Relaxed surfaces of Sc4TeS2 (Cmcm)

Miller indices refer to the conventional cell with roughly a = 3.7 Å, b = 12.2 Å, c = 12.5 Å. A slab's termination, or an adsorbate's site, needn't be the most stable one. Unless it was free, the lattice is the bulk crystal's, which may come from another functional.

A (130) slab (12 S, 24 Sc and 6 Te atoms), relaxed in RPBE:
42
Lattice="8.3872 0 0 0 12.6489 0 0 0 22.1951" pbc="T T F"
Te 8.036 9.487 7.299
Sc 2.543 9.487 7.839
S 3.095 7.03 7.951
S 3.095 11.943 7.951
Sc 5.542 7.88 8.065
Sc 5.542 11.094 8.065
S 6.526 0.754 8.379
S 6.526 5.571 8.379
Sc 0.612 6.4 8.521
Sc 0.612 12.573 8.521
Te 1.576 3.162 8.723
Sc 4.075 1.464 8.927
Sc 4.075 4.861 8.927
Sc 6.97 3.162 8.975
Sc 0.136 9.487 10.288
Te 5.582 9.487 10.444
Sc 3.096 7.828 10.623
Sc 3.096 11.146 10.623
S 0.638 7.074 10.884
S 0.638 11.899 10.884
Sc 6.546 0 11.098
Sc 6.546 6.324 11.098
S 4.068 0.749 11.311
S 4.068 5.575 11.311
Sc 1.609 1.503 11.572
Sc 1.609 4.821 11.572
Te 7.51 3.162 11.751
Sc 4.569 3.162 11.907
Sc 6.122 9.487 13.22
Sc 0.631 7.788 13.269
Sc 0.631 11.185 13.269
Te 3.129 9.487 13.472
Sc 4.093 0.076 13.674
Sc 4.093 6.249 13.674
S 6.566 7.078 13.816
S 6.566 11.895 13.816
Sc 7.55 1.555 14.13
Sc 7.55 4.769 14.13
S 1.61 0.706 14.244
S 1.61 5.619 14.244
Sc 2.162 3.162 14.356
Te 5.056 3.162 14.896

A (130) slab with H added as an adsorbate (1 H, 12 S, 24 Sc and 6 Te atoms), relaxed in RPBE with the first 22 atoms held:
43
Lattice="8.3872 0 0 0 12.6489 0 0 0 22.1951" pbc="T T F"
Te 8.036 9.487 6.049
Sc 2.543 9.487 6.589
S 3.095 7.03 6.701
S 3.095 11.943 6.701
Sc 5.542 7.88 6.815
Sc 5.542 11.094 6.815
S 6.526 0.754 7.129
S 6.526 5.571 7.129
Sc 0.612 6.4 7.271
Sc 0.612 12.573 7.271
Te 1.576 3.162 7.473
Sc 4.075 1.464 7.677
Sc 6.97 3.162 7.725
Sc 4.075 4.861 7.677
Sc 0.136 9.487 9.038
Te 5.582 9.487 9.194
Sc 3.096 7.828 9.373
Sc 3.096 11.146 9.373
S 0.638 7.074 9.634
S 0.638 11.899 9.634
Sc 6.546 0 9.848
Sc 6.546 6.324 9.848
S 4.078 0.752 10.066
S 4.059 5.578 10.056
Sc 1.6 4.815 10.349
Sc 1.622 1.489 10.355
Te 7.499 3.133 10.496
Sc 4.566 3.171 10.655
Sc 0.595 7.751 12.026
Sc 6.104 9.454 11.978
Sc 0.637 11.151 12.005
Te 3.108 9.363 12.219
Sc 4.025 6.346 12.385
Sc 4.184 0.247 12.473
S 6.533 7.046 12.58
S 6.576 11.861 12.552
Sc 7.586 1.515 12.868
Sc 7.563 4.746 12.868
S 1.653 0.651 12.998
S 1.607 5.607 13.001
Sc 2.171 3.136 13.1
Te 5.057 2.993 13.662
H 0.127 3.138 13.75

A (130) slab with H added as an adsorbate (1 H, 12 S, 24 Sc and 6 Te atoms), relaxed in RPBE with the first 22 atoms held:
43
Lattice="8.3872 0 0 0 12.6489 0 0 0 22.1951" pbc="T T F"
Te 8.036 9.487 6.049
Sc 2.543 9.487 6.589
S 3.095 7.03 6.701
S 3.095 11.943 6.701
Sc 5.542 7.88 6.815
Sc 5.542 11.094 6.815
S 6.526 0.754 7.129
S 6.526 5.571 7.129
Sc 0.612 6.4 7.271
Sc 0.612 12.573 7.271
Te 1.576 3.162 7.473
Sc 4.075 1.464 7.677
Sc 6.97 3.162 7.725
Sc 4.075 4.861 7.677
Sc 0.136 9.487 9.038
Te 5.582 9.487 9.194
Sc 3.096 7.828 9.373
Sc 3.096 11.146 9.373
S 0.638 7.074 9.634
S 0.638 11.899 9.634
Sc 6.546 0 9.848
Sc 6.546 6.324 9.848
S 4.062 0.746 10.055
S 4.084 5.573 10.063
Sc 1.608 1.515 10.311
Sc 1.636 4.83 10.315
Te 7.516 3.214 10.499
Sc 4.581 3.151 10.675
Sc 0.619 7.836 12.02
Sc 6.209 9.526 11.977
Sc 0.589 11.2 12.04
Te 3.146 9.567 12.16
Sc 3.988 12.555 12.356
Sc 4.151 6.135 12.454
S 6.554 7.077 12.526
S 6.512 11.975 12.56
H 8.152 9.513 12.807
Sc 7.543 1.605 12.869
Sc 7.579 4.813 12.887
S 1.588 0.731 12.988
S 1.632 5.656 12.99
Sc 2.187 3.185 13.1
Te 5.073 3.4 13.677

A (130) slab with OH added as an adsorbate (1 H, 1 O, 12 S, 24 Sc and 6 Te atoms), relaxed in RPBE with the first 22 atoms held:
44
Lattice="8.3872 0 0 0 12.6489 0 0 0 22.1951" pbc="T T F"
Te 8.036 9.487 6.049
Sc 2.543 9.487 6.589
S 3.095 7.03 6.701
S 3.095 11.943 6.701
Sc 5.542 7.88 6.815
Sc 5.542 11.094 6.815
S 6.526 0.754 7.129
S 6.526 5.571 7.129
Sc 0.612 6.4 7.271
Sc 0.612 12.573 7.271
Te 1.576 3.162 7.473
Sc 4.075 1.464 7.677
Sc 6.97 3.162 7.725
Sc 4.075 4.861 7.677
Sc 0.136 9.487 9.038
Te 5.582 9.487 9.194
Sc 3.096 7.828 9.373
Sc 3.096 11.146 9.373
S 0.638 7.074 9.634
S 0.638 11.899 9.634
Sc 6.546 0 9.848
Sc 6.546 6.324 9.848
S 4.07 0.754 10.062
S 4.052 5.572 10.056
Sc 1.612 1.489 10.382
Sc 1.589 4.815 10.373
Te 7.495 3.136 10.506
Sc 4.575 3.167 10.661
Sc 0.611 7.774 12.015
Sc 6.119 9.455 11.977
Sc 0.646 11.138 11.996
Te 3.128 9.385 12.211
Sc 4.177 0.19 12.45
Sc 4.039 6.378 12.372
S 6.555 7.05 12.589
S 6.589 11.857 12.561
Sc 7.587 1.505 12.864
Sc 7.571 4.753 12.874
S 1.667 0.624 12.988
S 1.637 5.638 12.983
Sc 2.157 3.134 13.146
Te 5.014 2.986 13.679
O 0.103 3.138 14.117
H 8.313 3.105 15.07

A (130) slab with OH added as an adsorbate (1 H, 1 O, 12 S, 24 Sc and 6 Te atoms), relaxed in RPBE with the first 22 atoms held:
44
Lattice="8.3872 0 0 0 12.6489 0 0 0 22.1951" pbc="T T F"
Te 8.036 9.487 6.049
Sc 2.543 9.487 6.589
S 3.095 7.03 6.701
S 3.095 11.943 6.701
Sc 5.542 7.88 6.815
Sc 5.542 11.094 6.815
S 6.526 0.754 7.129
S 6.526 5.571 7.129
Sc 0.612 6.4 7.271
Sc 0.612 12.573 7.271
Te 1.576 3.162 7.473
Sc 4.075 1.464 7.677
Sc 6.97 3.162 7.725
Sc 4.075 4.861 7.677
Sc 0.136 9.487 9.038
Te 5.582 9.487 9.194
Sc 3.096 7.828 9.373
Sc 3.096 11.146 9.373
S 0.638 7.074 9.634
S 0.638 11.899 9.634
Sc 6.546 0 9.848
Sc 6.546 6.324 9.848
S 4.061 0.749 10.05
S 4.08 5.569 10.056
Sc 1.608 1.513 10.321
Sc 1.632 4.829 10.324
Te 7.506 3.203 10.498
Sc 4.565 3.152 10.68
Sc 0.618 7.839 12.036
Sc 6.253 9.525 12.006
Te 3.195 9.569 12.138
Sc 0.588 11.196 12.05
Sc 4.127 6.11 12.446
Sc 3.968 12.579 12.354
S 6.521 7.041 12.498
S 6.481 12.01 12.535
Sc 7.546 1.611 12.881
Sc 7.576 4.801 12.891
S 1.575 0.724 13.004
S 1.614 5.654 13.003
Sc 2.182 3.181 13.104
O 8.214 9.51 13.231
Te 5.064 3.394 13.682
H 8.182 9.504 14.202

A (130) slab (12 S, 24 Sc and 6 Te atoms), relaxed in RPBE with the first 22 atoms held:
42
Lattice="8.3872 0 0 0 12.6489 0 0 0 22.1951" pbc="T T F"
Te 8.036 9.487 6.049
Sc 2.543 9.487 6.589
S 3.095 7.03 6.701
S 3.095 11.943 6.701
Sc 5.542 7.88 6.815
Sc 5.542 11.094 6.815
S 6.526 0.754 7.129
S 6.526 5.571 7.129
Sc 0.612 6.4 7.271
Sc 0.612 12.573 7.271
Te 1.576 3.162 7.473
Sc 4.075 1.464 7.677
Sc 6.97 3.162 7.725
Sc 4.075 4.861 7.677
Sc 0.136 9.487 9.038
Te 5.582 9.487 9.194
Sc 3.096 7.828 9.373
Sc 3.096 11.146 9.373
S 0.638 7.074 9.634
S 0.638 11.899 9.634
Sc 6.546 0 9.848
Sc 6.546 6.324 9.848
S 4.082 0.753 10.069
S 4.062 5.578 10.062
Sc 1.629 1.493 10.334
Sc 1.605 4.816 10.337
Te 7.511 3.13 10.5
Sc 4.578 3.172 10.682
Sc 0.601 7.752 12.029
Sc 6.119 9.459 11.972
Sc 0.648 11.156 12.008
Te 3.116 9.386 12.216
Sc 4.005 6.41 12.375
Sc 4.172 0.198 12.465
S 6.534 7.043 12.583
S 6.587 11.865 12.553
Sc 7.585 1.512 12.885
Sc 7.542 4.731 12.883
S 1.644 0.677 12.998
S 1.595 5.592 13.006
Sc 2.193 3.142 13.118
Te 5.084 2.928 13.681

A (130) slab (16 S, 32 Sc and 8 Te atoms), relaxed in r2SCAN:
56
Lattice="8.301 0 0 0 12.4657 0 0 0 24.8841" pbc="T T F"
Te 7.95 9.349 7.229
Sc 2.5 9.349 7.743
S 3.07 6.901 7.882
S 3.07 11.797 7.882
Sc 5.497 7.751 7.989
Sc 5.497 10.948 7.989
S 6.491 0.759 8.368
S 6.491 5.474 8.368
Sc 0.62 6.338 8.508
Sc 0.62 12.361 8.508
Te 1.582 3.116 8.817
Sc 4.077 1.422 8.956
Sc 4.077 4.811 8.956
Sc 6.894 3.116 9.146
Sc 0.189 9.349 10.149
Sc 3.086 7.667 10.449
Te 5.583 9.349 10.35
Sc 3.086 11.032 10.449
S 0.622 7 10.894
S 0.622 11.698 10.894
Sc 6.455 0.019 10.978
Sc 6.455 6.214 10.978
S 3.983 0.716 11.395
S 3.983 5.516 11.395
Sc 1.565 1.457 11.547
Sc 1.565 4.776 11.547
Sc 4.623 3.116 11.704
Te 7.495 3.116 11.946
Te 2.886 9.349 12.938
Sc 5.758 9.349 13.18
Sc 0.515 7.69 13.337
Sc 0.515 11.009 13.337
S 6.398 6.949 13.489
S 6.398 11.749 13.489
Sc 3.926 6.252 13.906
Sc 3.926 12.446 13.906
S 1.457 0.768 13.99
S 1.457 5.465 13.99
Sc 7.294 1.434 14.435
Sc 7.294 4.799 14.435
Te 4.797 3.116 14.534
Sc 1.891 3.116 14.735
Sc 3.486 9.349 15.738
Sc 6.303 7.655 15.928
Sc 6.303 11.044 15.928
Te 0.498 9.349 16.067
Sc 1.46 0.105 16.376
Sc 1.46 6.128 16.376
S 3.89 6.992 16.516
S 3.89 11.707 16.516
Sc 4.884 1.518 16.895
Sc 4.884 4.715 16.895
S 7.31 0.668 17.002
S 7.31 5.565 17.002
Sc 7.881 3.116 17.141
Te 2.431 3.116 17.655

A (130) slab with S2Sc2Te beyond the crystal's formula (32 S, 62 Sc and 16 Te atoms), relaxed in r2SCAN:
110
Lattice="12.4657 0 0 0 16.602 0 0 0 24.8841" pbc="T T F"
Te 9.902 8.533 7.102
Te 9.641 0.417 7.173
Sc 9.428 5.799 7.724
S 6.953 5.228 7.84
S 11.724 13.484 7.828
Sc 9.296 14.282 7.817
Sc 7.806 2.796 7.933
S 11.885 5.198 7.905
S 6.897 13.614 7.889
Sc 11.037 2.809 8.027
Sc 11.087 10.994 7.987
S 5.516 1.825 8.296
S 0.828 1.763 8.429
S 0.857 10.118 8.427
Sc 12.452 7.655 8.467
S 5.535 10.058 8.458
Sc 12.23 15.993 8.46
Sc 6.085 7.579 8.594
Sc 6.132 15.96 8.581
Te 3.166 6.687 8.83
Sc 4.865 12.457 8.948
Te 3.198 14.981 8.858
Sc 1.487 4.187 8.983
Sc 4.879 4.209 8.968
Sc 1.407 12.54 8.965
Sc 3.204 1.393 9.188
Sc 3.169 9.665 9.22
Sc 9.433 8.137 10.076
Sc 9.302 16.451 10.135
Te 9.334 11.052 10.199
Te 9.325 2.745 10.332
Sc 7.707 5.237 10.405
Sc 11.1 5.221 10.449
Sc 11.024 13.52 10.4
Sc 7.63 13.611 10.417
Sc 6.329 1.893 10.885
S 7.081 7.694 10.867
S 11.768 7.687 10.859
Sc 12.331 10.212 10.945
S 6.952 16.012 10.913
S 11.665 15.991 10.884
Sc 0.125 1.812 11.041
Sc 6.017 10.025 11.066
S 0.781 4.308 11.411
S 5.588 4.315 11.415
S 0.7 12.605 11.399
S 5.525 12.587 11.372
Sc 4.841 6.725 11.521
Sc 1.511 6.729 11.565
Sc 1.405 15.011 11.586
Sc 4.734 15.02 11.566
Sc 3.186 3.658 11.711
Sc 3.109 11.991 11.796
Te 2.976 0.786 11.976
Te 3.223 9.092 12.013
Te 9.49 5.436 12.908
Te 9.243 13.731 12.871
Sc 9.357 10.833 13.088
Sc 9.279 2.564 13.173
Sc 7.732 7.803 13.318
Sc 11.06 7.812 13.298
Sc 10.954 16.094 13.319
Sc 7.625 16.098 13.363
S 6.877 1.906 13.47
S 11.685 1.914 13.473
S 6.941 10.236 13.512
S 11.766 10.218 13.485
Sc 12.34 4.409 13.843
Sc 6.449 12.799 13.818
Sc 0.135 12.612 13.939
Sc 6.136 4.329 13.999
S 0.801 6.833 14
S 5.514 6.812 13.971
S 0.698 15.136 14.025
S 5.385 15.13 14.017
Sc 1.366 1 14.436
Sc 4.759 0.984 14.479
Sc 4.836 9.212 14.467
Sc 1.441 9.304 14.484
Te 3.14 3.476 14.552
Sc 3.164 6.373 14.75
Te 3.131 11.771 14.685
Sc 3.032 14.686 14.808
Sc 9.262 4.829 15.696
Sc 9.296 13.158 15.664
Sc 7.587 2.013 15.916
Sc 10.978 2.035 15.901
Sc 11.059 10.284 15.919
Sc 7.601 10.367 15.936
Te 9.268 7.843 16.026
Te 9.3 16.136 16.054
Sc 6.334 6.864 16.303
Sc 6.38 15.245 16.29
Sc 0.236 6.83 16.424
S 6.931 12.766 16.426
Sc 0.014 15.168 16.417
S 11.638 4.458 16.455
S 11.609 12.705 16.457
S 6.949 4.396 16.588
Sc 1.429 3.413 16.857
Sc 1.379 11.83 16.897
S 0.581 1.023 16.979
S 5.513 0.993 17.044
Sc 4.66 3.425 16.951
S 5.569 9.209 16.995
Sc 3.17 8.541 17.067
S 0.742 9.34 17.056
Sc 3.038 0.422 17.16
Te 2.825 5.805 17.711
Te 2.564 14.291 17.782

A (130) slab with S2Sc2Te beyond the crystal's formula (32 S, 62 Sc and 16 Te atoms), relaxed in r2SCAN:
110
Lattice="12.4657 0 0 0 16.602 0 0 0 24.8841" pbc="T T F"
Te 8.968 0.338 7.199
Te 9.079 8.625 7.199
Sc 9.368 14.067 7.692
Sc 9.32 5.794 7.767
Sc 10.926 2.791 7.905
S 6.866 5.24 7.918
S 11.771 5.219 7.876
S 11.723 13.332 7.919
S 6.915 13.534 7.9
Sc 7.673 2.82 8.006
Sc 10.925 10.93 7.983
Sc 7.728 11.105 7.974
S 5.401 1.833 8.408
S 0.722 1.897 8.425
S 0.766 10.039 8.404
S 5.468 10.114 8.373
Sc 6.392 7.722 8.471
Sc 6.274 15.986 8.494
Sc 0.079 7.568 8.627
Te 3.079 6.73 8.858
Sc 1.426 12.455 8.92
Te 3.269 14.977 8.852
Sc 4.772 4.239 9
Sc 1.398 4.274 8.991
Sc 4.842 12.513 8.969
Sc 3.052 1.401 9.137
Sc 3.143 9.689 9.179
Sc 9.355 8.117 10.148
Sc 9.377 16.458 10.133
Te 9.413 2.754 10.293
Te 9.337 11.019 10.342
Sc 11.067 13.517 10.438
Sc 7.635 5.232 10.482
Sc 11.027 5.235 10.46
Sc 7.7 13.515 10.452
S 11.762 15.986 10.731
Sc 12.336 1.897 10.93
S 6.98 7.69 10.874
Sc 6.32 10.19 10.95
S 7.022 15.974 10.861
Sc 6.095 1.801 11.018
S 11.692 7.677 10.951
Sc 0.084 10.114 11.053
S 0.69 4.298 11.415
S 5.487 4.322 11.422
S 0.749 12.625 11.35
S 5.546 12.617 11.397
Sc 1.492 15.038 11.515
Sc 1.434 6.696 11.599
Sc 4.747 6.75 11.582
Sc 4.817 15.026 11.564
Sc 3.14 11.982 11.699
Sc 3.091 3.694 11.76
Te 3.193 0.814 11.928
Te 2.996 9.1 11.981
Te 9.469 13.724 12.903
Te 9.273 5.408 12.956
Sc 9.375 2.528 13.125
Sc 9.326 10.841 13.185
Sc 7.649 7.798 13.32
Sc 7.719 16.073 13.302
Sc 11.032 16.127 13.285
Sc 10.974 7.786 13.369
S 6.978 1.9 13.462
S 11.775 1.923 13.469
S 6.92 10.207 13.487
S 11.717 10.199 13.534
Sc 12.382 12.71 13.832
Sc 6.371 4.42 13.866
Sc 6.146 12.634 13.934
S 0.774 15.147 13.933
Sc 0.129 4.325 13.954
S 5.444 6.85 14.023
S 5.486 15.133 14.01
S 0.704 6.838 14.153
Sc 1.438 0.987 14.424
Sc 4.83 0.99 14.402
Sc 1.399 9.306 14.446
Sc 4.766 9.309 14.432
Te 3.129 11.805 14.542
Te 3.052 3.467 14.591
Sc 3.111 14.707 14.736
Sc 3.089 6.366 14.751
Sc 9.414 4.821 15.747
Sc 9.323 13.134 15.705
Sc 11.067 1.948 15.893
Sc 7.694 1.982 15.884
Sc 7.623 10.31 15.915
Te 9.197 7.846 16.032
Sc 11.039 10.368 15.964
Te 9.387 16.094 16.026
Sc 12.387 15.255 16.257
Sc 6.192 6.837 16.39
Sc 6.073 15.101 16.414
S 11.744 4.325 16.459
S 7.065 4.388 16.476
S 6.997 12.709 16.511
S 11.7 12.784 16.48
Sc 4.793 3.401 16.878
Sc 4.738 11.718 16.91
Sc 1.541 11.894 16.901
S 0.695 1.002 17.008
S 5.6 0.982 16.966
Sc 1.54 3.43 16.979
S 5.55 9.289 16.984
S 0.743 9.492 16.965
Sc 3.146 0.427 17.117
Sc 3.098 8.757 17.192
Te 3.497 5.883 17.685
Te 3.387 14.199 17.685

A (130) slab with S4Sc2Te beyond the crystal's formula (34 S, 62 Sc and 16 Te atoms), relaxed in r2SCAN:
112
Lattice="8.301 0 0 0 24.9314 0 0 0 29.2206" pbc="T T F"
S 4.662 9.345 8.392
Te 8.128 8.88 9.437
Te 7.926 22.029 9.361
Sc 2.593 9.343 9.801
Sc 2.462 21.828 9.891
Sc 5.538 11.044 9.991
S 3.088 19.406 10.04
S 3.032 24.272 10.044
Sc 5.504 7.684 10.079
Sc 5.513 20.264 10.131
Sc 5.454 23.435 10.122
S 3.07 6.846 10.176
S 3.135 11.805 10.21
S 6.456 0.752 10.549
S 6.523 17.993 10.527
S 6.471 5.401 10.557
S 6.439 13.285 10.627
Sc 0.563 24.755 10.639
Sc 0.633 6.217 10.676
Sc 0.696 18.693 10.726
Te 1.572 3.103 10.966
Te 1.607 15.815 11.043
Sc 4.053 1.409 11.133
Sc 4.069 4.75 11.17
Sc 4.045 13.975 11.173
Sc 4.121 17.362 11.16
Sc 6.911 3.073 11.334
Sc 6.897 15.633 11.316
Sc 0.175 21.801 12.294
Sc 0.166 9.373 12.366
Te 5.563 9.485 12.389
Te 5.572 21.846 12.495
Sc 3.109 7.681 12.646
Sc 3.083 20.148 12.615
Sc 3.057 23.495 12.606
Sc 3.057 11.081 12.651
S 0.642 7 13.02
S 0.613 11.767 12.951
Sc 6.415 18.85 13.102
S 0.625 19.461 13.075
S 0.605 24.162 13.053
Sc 6.421 24.88 13.133
Sc 6.555 5.982 13.195
Sc 6.44 12.491 13.192
S 3.973 0.702 13.563
S 4.011 5.515 13.573
S 3.983 13.221 13.555
S 3.99 18.01 13.605
Sc 1.561 1.46 13.715
Sc 1.581 4.767 13.696
Sc 1.599 13.928 13.77
Sc 1.577 17.252 13.773
Sc 4.622 3.098 13.897
Sc 4.602 15.609 13.963
Te 7.504 3.157 14.128
Te 7.486 15.497 14.119
Te 2.894 9.434 15.101
Te 2.877 21.775 15.092
Sc 5.779 9.322 15.258
Sc 5.759 21.833 15.323
Sc 0.502 7.68 15.448
Sc 0.481 11.003 15.451
Sc 0.499 20.164 15.525
Sc 0.519 23.471 15.505
S 6.39 6.921 15.616
S 6.37 19.416 15.648
S 6.398 11.711 15.665
S 6.407 24.23 15.657
Sc 3.941 12.441 16.029
Sc 3.826 18.95 16.026
Sc 3.96 0.051 16.087
S 1.455 5.47 16.146
Sc 3.966 6.081 16.119
S 1.475 0.769 16.168
S 1.438 17.932 16.201
S 1.467 13.165 16.27
Sc 7.324 1.436 16.614
Sc 7.297 4.783 16.606
Sc 7.323 13.85 16.57
Sc 7.272 17.25 16.575
Te 4.809 3.085 16.726
Te 4.817 15.446 16.831
Sc 1.905 3.13 16.927
Sc 1.913 15.559 16.854
Sc 3.484 9.298 17.905
Sc 3.469 21.859 17.887
Sc 6.336 10.957 18.048
Sc 6.26 7.57 18.061
Sc 6.312 20.181 18.05
Sc 6.328 23.523 18.088
Te 0.473 9.117 18.178
Te 0.508 21.828 18.254
Sc 1.384 6.238 18.494
Sc 1.447 18.715 18.544
Sc 1.517 0.177 18.581
S 3.941 11.646 18.594
S 3.857 6.939 18.694
S 3.91 19.531 18.664
S 3.924 24.179 18.672
S 7.245 13.126 19.011
S 7.311 18.086 19.045
Sc 4.927 1.497 19.098
Sc 4.867 4.668 19.09
Sc 4.876 17.248 19.142
S 7.349 0.659 19.176
S 7.293 5.525 19.18
Sc 4.842 13.888 19.229
Sc 7.918 3.103 19.329
Sc 7.788 15.589 19.42
Te 2.253 16.052 19.783
Te 2.455 2.903 19.859
S 5.719 15.587 20.829

A (130) slab with S2Te beyond the crystal's formula (32 S, 60 Sc and 16 Te atoms), relaxed in r2SCAN:
108
Lattice="12.4657 0 0 0 16.602 0 0 0 24.8841" pbc="T T F"
Te 9.349 0.338 7.266
Te 9.349 8.423 7.327
Sc 9.349 5.687 7.762
S 6.899 5.174 7.902
S 11.799 5.174 7.902
S 6.918 13.596 7.939
S 11.78 13.596 7.939
Sc 9.349 14.164 7.891
Sc 7.731 2.743 7.994
Sc 10.968 2.743 7.994
S 0.785 1.799 8.37
S 5.448 1.799 8.37
Sc 6.494 7.664 8.454
Sc 12.205 7.664 8.454
S 0.719 10.051 8.474
S 5.514 10.051 8.474
Sc 6.438 16.042 8.521
Sc 12.26 16.042 8.521
Te 3.116 6.675 8.814
Sc 1.373 12.452 8.94
Sc 4.86 12.452 8.94
Te 3.116 14.952 8.89
Sc 1.433 4.19 8.966
Sc 4.8 4.19 8.966
Sc 3.116 1.358 9.167
Sc 3.116 9.647 9.151
Te 9.349 11.071 10.124
Sc 9.349 8.133 10.237
Sc 9.349 16.454 10.208
Te 9.349 2.75 10.332
Sc 7.644 5.192 10.469
Sc 11.055 5.192 10.469
Sc 7.668 13.563 10.463
Sc 11.031 13.563 10.463
S 6.987 7.667 10.861
S 11.712 7.667 10.861
S 6.991 15.987 10.927
S 11.707 15.987 10.927
Sc 6.278 1.853 10.961
Sc 12.42 1.853 10.961
Sc 6.251 10.121 11.027
Sc 12.448 10.121 11.027
S 0.727 4.297 11.398
S 5.505 4.297 11.398
S 0.715 12.583 11.352
S 5.518 12.583 11.352
Sc 1.466 6.713 11.523
Sc 4.767 6.713 11.523
Sc 1.453 15.004 11.585
Sc 4.779 15.004 11.585
Sc 3.116 3.652 11.72
Te 3.116 9.118 11.938
Sc 3.116 12 11.867
Te 3.116 0.777 11.967
Te 9.349 5.444 12.918
Te 9.349 13.706 12.946
Sc 9.349 10.823 13.017
Sc 9.349 2.569 13.164
Sc 7.686 7.82 13.299
Sc 11.012 7.82 13.299
Sc 7.699 16.111 13.361
Sc 11 16.111 13.361
S 6.96 1.925 13.486
S 11.738 1.925 13.486
S 6.948 10.241 13.532
S 11.751 10.241 13.532
Sc 0.045 4.369 13.923
Sc 6.188 4.369 13.923
Sc 0.018 12.702 13.857
Sc 6.215 12.702 13.857
S 0.758 6.837 13.957
S 5.475 6.837 13.957
S 0.754 15.157 14.023
S 5.479 15.157 14.023
Sc 1.411 1.029 14.415
Sc 4.822 1.029 14.415
Sc 1.435 9.26 14.421
Sc 4.798 9.26 14.421
Te 3.116 3.471 14.552
Sc 3.116 14.69 14.647
Sc 3.116 6.369 14.676
Te 3.116 11.752 14.76
Sc 9.349 4.863 15.717
Sc 9.349 13.177 15.733
Sc 7.666 2.032 15.918
Sc 11.033 2.032 15.918
Sc 7.606 10.371 15.944
Sc 11.092 10.371 15.944
Te 9.349 7.871 15.994
Te 9.349 16.148 16.07
Sc 0.205 6.782 16.363
Sc 6.027 6.782 16.363
S 6.952 12.773 16.41
S 11.747 12.773 16.41
Sc 0.261 15.159 16.43
Sc 5.972 15.159 16.43
S 7.018 4.423 16.514
S 11.68 4.423 16.514
Sc 1.498 3.479 16.89
Sc 4.735 3.479 16.89
S 0.686 9.227 16.945
S 5.547 9.227 16.945
S 0.666 1.047 16.983
S 5.567 1.047 16.983
Sc 3.116 8.66 16.993
Sc 3.116 0.534 17.122
Te 3.116 5.883 17.619
Te 3.116 14.4 17.557

A (130) slab with Sc4Te beyond the crystal's formula (30 S, 64 Sc and 16 Te atoms), relaxed in r2SCAN:
110
Lattice="12.4657 0 0 0 16.602 0 0 0 24.8841" pbc="T T F"
Te 9.034 0.399 7.134
Te 9.6 8.669 7.193
Sc 9.267 5.828 7.735
Sc 9.5 14.155 7.744
Sc 10.869 2.778 7.95
S 11.721 5.22 7.86
S 6.807 5.25 7.876
S 7.01 13.531 7.861
Sc 7.666 2.837 8.014
Sc 7.825 11.101 7.963
Sc 10.993 11.088 8.047
S 0.701 1.803 8.309
S 5.514 10.131 8.307
S 5.413 1.788 8.432
S 0.825 10.091 8.368
Sc 12.237 7.718 8.47
Sc 6.449 16.009 8.46
Sc 6.075 7.622 8.578
Sc 0.093 15.904 8.61
Te 3.126 6.715 8.837
Te 3.124 15.023 8.766
Sc 1.349 4.207 8.957
Sc 4.745 4.208 8.967
Sc 1.407 12.538 9.011
Sc 4.878 12.548 8.961
Sc 3.03 1.395 9.178
Sc 3.181 9.726 9.19
Sc 9.484 16.403 10.039
Sc 9.243 8.097 10.106
Te 9.354 2.706 10.347
Sc 11.15 13.527 10.338
Sc 7.579 5.204 10.439
Sc 10.952 5.225 10.41
Te 9.287 10.979 10.373
Sc 7.762 13.541 10.406
Sc 12.365 1.891 10.897
S 6.899 7.667 10.915
S 11.601 7.689 10.882
Sc 6.33 10.194 10.902
S 7.117 16.012 10.86
Sc 6.146 1.819 11.03
Sc 0.079 10.124 10.979
S 11.781 15.994 10.951
S 0.621 4.318 11.395
S 5.427 4.305 11.411
S 5.625 12.633 11.391
Sc 1.36 6.714 11.502
S 0.792 12.595 11.458
Sc 1.549 15.021 11.527
Sc 4.892 15.03 11.513
Sc 4.663 6.732 11.571
Sc 3.021 3.641 11.694
Sc 3.215 11.955 11.68
Te 3.296 0.778 11.969
Te 2.919 9.093 11.996
Te 9.169 5.443 12.915
Te 9.546 13.731 12.888
Sc 9.444 2.581 13.19
Sc 9.251 10.869 13.204
Sc 7.803 16.092 13.313
Sc 7.573 7.794 13.371
Sc 10.917 7.802 13.357
S 11.673 10.229 13.427
Sc 11.105 16.109 13.382
S 7.039 1.917 13.473
S 11.845 1.903 13.489
S 6.841 10.191 13.494
Sc 6.319 4.402 13.854
S 0.684 6.83 13.933
Sc 12.387 12.699 13.905
Sc 0.101 4.33 13.987
S 5.349 6.812 14.024
Sc 6.136 12.63 13.982
S 0.865 15.134 14.002
S 5.567 15.157 13.969
Sc 4.887 1.017 14.445
Sc 1.514 0.997 14.474
Te 3.112 3.516 14.537
Sc 1.315 9.296 14.546
Sc 4.704 9.282 14.478
Te 3.178 11.844 14.511
Sc 2.982 6.42 14.845
Sc 3.223 14.727 14.778
Sc 9.436 4.826 15.706
Sc 9.284 13.097 15.694
Sc 7.721 2.014 15.917
Sc 11.117 2.014 15.927
Sc 7.588 10.276 15.923
Sc 11.059 10.285 15.873
Te 9.34 16.108 16.047
Te 9.341 7.801 16.118
Sc 12.373 6.919 16.274
Sc 6.391 15.201 16.306
Sc 6.017 6.815 16.424
Sc 0.228 15.106 16.415
S 7.052 4.434 16.452
S 11.641 12.732 16.516
S 11.764 4.418 16.575
S 6.952 12.692 16.577
Sc 1.473 11.736 16.837
Sc 1.597 3.444 16.934
Sc 4.8 3.384 16.87
Sc 4.64 11.723 16.921
S 0.745 1.002 17.024
S 5.659 0.971 17.008
S 5.455 9.292 17.023
Sc 3.199 0.393 17.149
Sc 2.966 8.669 17.14
Te 3.431 5.822 17.75
Te 2.866 14.155 17.691
